Relaxed structures from a DFT study of the aqueous cleavage of the Sn-N bond of Sn(OH)3-NHSn(OH)3 (a cluster model of the oxidised surface of a nitride of Sn) by HF with H3O⁺; 3 further explicit waters, its parts already together

They can include metastable forms and fragments. Learned potentials proposed many of the starting structures.

The reactants' complex (1 F, 17 H, 1 N, 10 O and 2 Sn atoms, charge +1, singlet), relaxed in B3LYP-D4 in a continuum of water:
31
pbc="F F F"
O 0.22 2.921 -3.172
Sn -0.226 1.485 -1.887
O -1.435 -0.067 -2.295
O -1.601 2.502 -0.805
N 0.86 1.106 -0.102
Sn 0.882 -0.911 0.772
O 1.384 -1.705 -1.041
O 2.689 -0.542 1.57
O 0.612 -2.665 1.826
F -0.204 -2.191 4.025
O -0.088 0.112 2.506
O -1.208 -1.154 0.106
O 1.351 0.177 -2.82
O -2.314 0.966 1.307
H 0.846 2.62 -3.852
H -1.113 -0.601 -3.04
H -2.328 2.851 -1.344
H 1.847 1.341 -0.265
H -1.345 -0.946 -0.867
H 2.977 -1.277 2.135
H 0.016 -3.279 1.365
H -0.253 -0.512 3.248
H -3.199 1.141 1.658
H 0.531 1.766 0.613
H -0.966 0.52 2.264
H -2.152 1.614 0.568
H -1.812 -0.509 0.57
H 1.48 -0.629 -2.208
H 2.223 0.59 -2.942
H 2.183 -2.253 -0.982
H 0.144 -2.473 3.086

The products' complex (1 F, 17 H, 1 N, 10 O and 2 Sn atoms, charge +1, singlet), relaxed in B3LYP-D4 in a continuum of water:
31
pbc="F F F"
O 0.668 -0.958 1.968
Sn 2.122 -0.092 0.88
O 3.8 0.614 1.665
O 1.159 1.847 1.101
N 3.107 -2.055 0.701
Sn -2.143 0.562 -0.55
O -3.207 2.465 -1.144
O -1.337 1.681 0.957
O -1.271 -1.278 0.164
F -3.72 0.181 0.648
O -0.542 1.137 -1.664
O -3.014 -0.339 -2.125
O 1.747 -0.104 -1.063
O 0.362 -2.415 -1.553
H 0.342 -0.367 2.668
H 3.737 1.561 1.873
H 0.111 1.795 1.071
H 3.92 -2.017 0.078
H -3.865 -0.731 -1.872
H 3.433 -2.402 1.61
H -0.628 -1.161 0.927
H -0.736 -1.767 -0.541
H 0.974 -1.638 -1.52
H 2.46 -2.753 0.317
H -0.699 0.969 -2.606
H 0.048 -2.461 -2.469
H 1.406 2.346 1.898
H -3.314 3.11 -0.423
H 0.929 0.433 -1.28
H -4.093 2.338 -1.529
H -1.755 1.5 1.814

An intermediate (1 F, 17 H, 1 N, 10 O and 2 Sn atoms, charge +1, singlet), relaxed in B3LYP-D4 in a continuum of water:
31
pbc="F F F"
O 2.519 -0.577 -0.663
Sn 1.027 1.005 -1.04
O -0.021 -0.379 -2.142
O 2.182 1.701 -2.531
N 0.382 0.393 0.93
Sn -0.431 -1.557 1.435
O -1.388 -3.256 1.916
O -1.132 -1.986 -0.577
O 1.412 -2.276 0.909
F 0.007 -1.143 3.355
O -2.75 1.365 -0.147
O -2.316 -0.442 1.651
O 2.453 2.281 0.187
O -0.408 2.447 -0.961
H 2.907 -0.962 -1.467
H -0.665 0.056 -2.725
H 2.022 1.185 -3.338
H 2.15 -1.348 -0.093
H -1.347 -3.406 2.873
H -2.099 -1.957 -0.67
H 1.401 -3.213 0.66
H -3.316 2.078 0.187
H -0.73 -1.346 -1.296
H 1.194 0.491 1.55
H -0.281 1.108 1.25
H -2.517 0.271 0.943
H -3.098 -1.018 1.712
H 3.169 2.679 -0.339
H 2.034 3.017 0.668
H -1.917 1.81 -0.465
H -0.443 2.976 -1.774
